Relaxed surfaces of CoAl3Cr4 (P4/mmm)

Miller indices refer to the conventional cell with roughly a = 3.0 Å, c = 11.6 Å. A slab's termination, or an adsorbate's site, needn't be the most stable one. Unless it was free, the lattice is the bulk crystal's, which may come from another functional.

A (001) slab (3 Al, 1 Co and 4 Cr atoms, net moment 0.2 μB), relaxed in r2SCAN with the first 4 atoms held:
8
Lattice="2.99 0 0 0 2.99 0 0 0 24.3049" pbc="T T F"
Cr 0 0 9.971
Al 1.495 1.495 11.6
Co 0 0 12.927
Al 1.495 1.495 14.253
Al 0 0 7.213
Cr 1.495 1.495 8.623
Cr 0 0 15.945
Cr 1.495 1.495 17.318

A (110) slab (15 Al, 5 Co and 20 Cr atoms, net moment 1.2 μB), relaxed in r2SCAN:
40
Lattice="4.2284 0 0 0 11.5737 0 0 0 22.7369" pbc="T T F"
Al 2.114 5.787 6.992
Al 0 1.293 7.051
Cr 2.114 2.877 7.07
Cr 0 4.202 7.096
Cr 0 7.372 7.096
Cr 2.114 8.697 7.07
Al 0 10.281 7.051
Co 2.114 0 7.295
Cr 0 2.945 9.224
Cr 2.114 4.237 9.221
Al 0 5.787 9.207
Cr 2.114 7.336 9.221
Cr 0 8.629 9.224
Co 0 0 9.282
Al 2.114 1.32 9.272
Al 2.114 10.253 9.272
Co 2.114 0 11.368
Al 0 1.323 11.368
Cr 2.114 2.965 11.368
Cr 0 4.259 11.368
Al 2.114 5.787 11.368
Cr 0 7.315 11.368
Cr 2.114 8.609 11.368
Al 0 10.25 11.368
Co 0 0 13.455
Al 2.114 1.32 13.465
Cr 0 2.945 13.513
Cr 2.114 4.237 13.516
Al 0 5.787 13.53
Cr 2.114 7.336 13.516
Cr 0 8.629 13.513
Al 2.114 10.253 13.465
Co 2.114 0 15.442
Cr 0 4.202 15.641
Cr 0 7.372 15.641
Al 0 1.293 15.686
Cr 2.114 2.877 15.667
Al 2.114 5.787 15.745
Cr 2.114 8.697 15.667
Al 0 10.281 15.686

A (104) slab (15 Al, 5 Co and 20 Cr atoms, net moment 2.8 μB), relaxed in r2SCAN:
40
Lattice="2.99 0 0 0 16.6429 0 0 0 22.7696" pbc="T T F"
Cr 1.495 1.851 6.949
Al 0 4.077 7.003
Cr 1.495 6.317 7.145
Cr 0 8.317 7.061
Al 1.495 14.18 7.158
Cr 0 16.457 7.168
Al 1.495 10.422 7.435
Co 0 12.326 7.514
Al 0 1.876 9.144
Cr 0 6.058 9.098
Cr 1.495 16.328 9.195
Cr 1.495 4.072 9.252
Al 1.495 8.278 9.355
Al 1.495 12.17 9.404
Cr 0 14.365 9.431
Co 0 10.236 9.495
Cr 0 3.864 11.179
Cr 1.495 1.878 11.334
Al 1.495 6.093 11.333
Co 0 8.048 11.385
Al 1.495 10.004 11.437
Cr 1.495 14.219 11.436
Al 0 16.37 11.385
Cr 0 12.233 11.591
Cr 0 1.732 13.339
Co 0 5.861 13.275
Al 1.495 3.927 13.366
Al 1.495 7.819 13.415
Cr 1.495 12.025 13.518
Al 0 14.221 13.626
Cr 1.495 16.412 13.574
Cr 0 10.039 13.672
Co 0 3.771 15.256
Al 1.495 5.675 15.335
Al 1.495 1.917 15.612
Cr 1.495 9.779 15.625
Cr 0 16.283 15.602
Cr 0 7.78 15.709
Al 0 12.019 15.766
Cr 1.495 14.246 15.821

A (102) slab (12 Al, 4 Co and 16 Cr atoms, net moment 0.8 μB), relaxed in r2SCAN:
32
Lattice="2.99 0 0 0 13.0272 0 0 0 24.8478" pbc="T T F"
Cr 0 2.664 6.978
Cr 1.495 7.414 7.631
Al 1.495 0.427 7.662
Al 0 5.19 8.292
Co 0 11.804 8.626
Cr 1.495 3.111 8.969
Al 1.495 9.889 9.086
Cr 0 7.723 9.615
Cr 0 1.265 9.789
Cr 1.495 5.853 10.403
Al 1.495 12.152 10.465
Al 0 3.777 11.043
Co 0 10.297 11.129
Cr 1.495 1.726 11.735
Al 1.495 8.442 11.756
Cr 0 6.285 12.318
Cr 0 12.907 12.529
Cr 1.495 4.439 13.113
Al 1.495 10.75 13.092
Co 0 8.896 13.719
Al 0 2.387 13.805
Cr 1.495 0.312 14.445
Al 1.495 7.04 14.383
Cr 0 4.9 15.059
Cr 0 11.47 15.233
Al 1.495 9.303 15.761
Cr 1.495 3.054 15.879
Co 0 7.388 16.222
Al 0 0.975 16.556
Al 1.495 5.738 17.186
Cr 1.495 11.778 17.216
Cr 0 3.501 17.87
